Relaxed surfaces of CrMgS2 (C2/c)

Miller indices refer to the conventional cell with roughly a = 12.3 Å, b = 3.7 Å, c = 6.3 Å, beta = 102.1°. A slab's termination, or an adsorbate's site, needn't be the most stable one. Unless it was free, the lattice is the bulk crystal's, which may come from another functional.

A (101) slab (12 Cr, 12 Mg and 24 S atoms), relaxed in r2SCAN:
48
Lattice="3.7171 0 0 0 14.7603 0 0 0 27.0412" pbc="T T F"
S 0.777 0.826 7.079
S 1.081 8.206 7.079
Cr 2.696 2.631 7.24
S 0.86 4.412 7.188
Cr 2.879 10.011 7.24
S 0.998 11.792 7.188
Mg 2.824 6.33 7.317
Mg 2.752 13.71 7.317
Mg 0.756 0.773 9.671
Cr 0.81 4.378 9.691
Mg 1.103 8.153 9.671
Cr 1.049 11.758 9.691
S 2.506 2.586 9.778
S 2.972 6.316 9.791
S 3.07 9.966 9.778
S 2.604 13.696 9.791
S 0.69 4.417 12.193
S 1.168 11.798 12.193
S 0.715 0.739 12.315
Mg 2.615 2.569 12.279
Cr 2.768 6.273 12.271
S 1.144 8.119 12.315
Mg 2.961 9.95 12.279
Cr 2.808 13.653 12.271
S 2.574 6.214 14.726
S 3.002 13.594 14.726
Cr 0.909 0.68 14.771
S 2.549 2.535 14.848
Mg 0.757 4.383 14.762
Cr 0.949 8.06 14.771
S 3.027 9.916 14.848
Mg 1.102 11.763 14.762
S 1.113 0.637 17.25
Cr 2.668 2.575 17.35
S 0.647 4.367 17.263
S 0.745 8.017 17.25
Cr 2.907 9.955 17.35
S 1.211 11.747 17.263
Mg 2.614 6.18 17.371
Mg 2.961 13.56 17.371
Mg 0.965 0.623 19.724
Mg 0.894 8.004 19.724
Cr 0.838 4.322 19.802
Cr 1.021 11.702 19.802
S 2.719 2.541 19.853
S 2.857 9.921 19.853
S 2.636 6.127 19.962
S 2.94 13.507 19.962

A (31-1) slab (20 Cr, 20 Mg and 40 S atoms), relaxed in r2SCAN:
80
Lattice="7.2336 0 0 -0.5574 14.6012 0 0 0 25.1848" pbc="T T F"
S 0.733 4.456 7.076
S 4.35 4.456 7.076
Cr 2.571 2.75 7.34
Cr 6.188 2.75 7.34
S 0.605 8.254 7.257
S 4.221 8.254 7.257
S 0.771 0.97 7.376
S 4.388 0.97 7.376
Mg 2.486 6.312 7.37
Mg 6.103 6.312 7.37
Cr 2.374 10.008 7.434
Cr 5.99 10.008 7.434
S 0.522 11.795 7.491
S 4.139 11.795 7.491
Mg 2.17 13.701 7.632
Mg 5.787 13.701 7.632
S 2.46 6.253 9.846
S 6.077 6.253 9.846
Cr 0.665 4.552 9.851
Cr 4.281 4.552 9.851
Mg 0.645 8.179 9.877
Mg 4.262 8.179 9.877
Mg 0.746 0.978 9.987
Mg 4.363 0.978 9.987
S 2.486 9.976 10.027
S 6.103 9.976 10.027
Cr 0.503 11.784 10.004
Cr 4.12 11.784 10.004
S 2.494 2.858 10.063
S 6.111 2.858 10.063
S 1.991 13.764 10.107
S 5.608 13.764 10.107
S 0.611 8.059 12.47
S 4.227 8.059 12.47
S 0.571 11.806 12.517
S 4.188 11.806 12.517
Mg 2.47 2.809 12.631
Mg 6.087 2.809 12.631
Cr 2.421 6.38 12.592
Cr 6.038 6.38 12.592
Mg 2.371 9.95 12.553
Mg 5.988 9.95 12.553
Cr 2.142 13.68 12.592
Cr 5.759 13.68 12.592
S 0.653 0.954 12.668
S 4.27 0.954 12.668
S 0.614 4.701 12.715
S 4.231 4.701 12.715
S 2.347 9.902 15.122
S 5.964 9.902 15.122
S 2.293 13.597 15.078
S 5.91 13.597 15.078
Cr 0.722 0.976 15.181
Cr 4.339 0.976 15.181
S 2.355 2.783 15.158
S 5.972 2.783 15.158
Mg 0.479 11.782 15.198
Mg 4.095 11.782 15.198
Mg 0.579 4.581 15.308
Mg 4.196 4.581 15.308
S 2.381 6.506 15.339
S 5.998 6.506 15.339
Cr 0.56 8.207 15.334
Cr 4.177 8.207 15.334
Mg 2.114 13.66 17.553
Mg 5.73 13.66 17.553
S 0.703 0.965 17.693
S 4.32 0.965 17.693
Cr 2.468 2.752 17.75
Cr 6.085 2.752 17.75
Mg 2.356 6.448 17.815
Mg 5.972 6.448 17.815
Cr 2.271 10.009 17.845
Cr 5.888 10.009 17.845
S 0.454 11.789 17.809
S 4.071 11.789 17.809
S 0.62 4.505 17.927
S 4.237 4.505 17.927
S 0.491 8.303 18.108
S 4.108 8.303 18.108

A (21-1) slab (16 Cr, 16 Mg and 32 S atoms), relaxed in r2SCAN:
64
Lattice="7.2336 0 0 1.3527 13.047 0 0 0 26.0423" pbc="T T F"
S 2.225 10.824 7.696
S 5.767 10.93 7.688
Cr 7.556 9.532 7.893
Mg 7.625 12.533 8.221
Mg 3.946 12.553 8.189
S 0.775 1.307 8.398
S 4.375 1.316 8.401
S 4.404 4.663 8.641
Cr 2.594 3 8.683
Cr 6.207 2.988 8.68
S 0.763 4.651 8.713
Mg 2.705 6.332 9.333
Mg 6.2 6.349 9.376
S 0.965 8.056 9.55
S 4.508 8.208 9.577
Cr 2.52 9.98 9.991
Cr 5.723 10.266 10.1
S 3.849 11.957 10.662
S 7.445 11.984 10.668
Mg 0.689 0.737 10.939
Mg 4.348 0.739 10.936
S 2.501 2.498 11.392
S 6.115 2.526 11.405
Cr 0.706 4.206 11.461
Cr 4.311 4.205 11.504
S 2.524 5.863 11.777
S 6.153 5.855 11.795
Mg 4.33 7.731 12.088
Mg 7.926 7.739 12.137
S 2.524 9.502 12.469
S 6.146 9.512 12.454
Cr 7.721 11.326 12.989
Cr 4.001 11.389 13.054
S 0.611 0.166 13.573
S 4.223 0.155 13.588
Mg 2.443 1.929 13.906
Mg 6.039 1.936 13.955
S 4.215 3.812 14.248
S 0.611 3.804 14.266
Cr 6.058 5.462 14.539
Cr 2.43 5.462 14.582
S 4.254 7.141 14.638
S 7.868 7.169 14.651
Mg 2.446 8.93 15.104
Mg 6.021 8.929 15.106
S 4.277 10.731 15.375
S 7.872 10.757 15.381
Cr 5.998 12.448 15.943
Cr 1.968 12.735 16.052
S 5.861 1.459 16.466
S 2.17 1.611 16.493
Mg 0.43 3.335 16.71
Mg 4.169 3.318 16.666
S 2.372 5.017 17.329
S 5.964 5.005 17.401
Cr 4.162 6.68 17.362
Cr 7.775 6.667 17.359
S 2.36 8.361 17.645
S 5.993 8.351 17.642
Mg 4.096 10.181 17.822
Mg 7.775 10.162 17.854
Cr 2.813 0.136 18.15
S 2.263 11.89 18.347
S 5.955 11.784 18.354
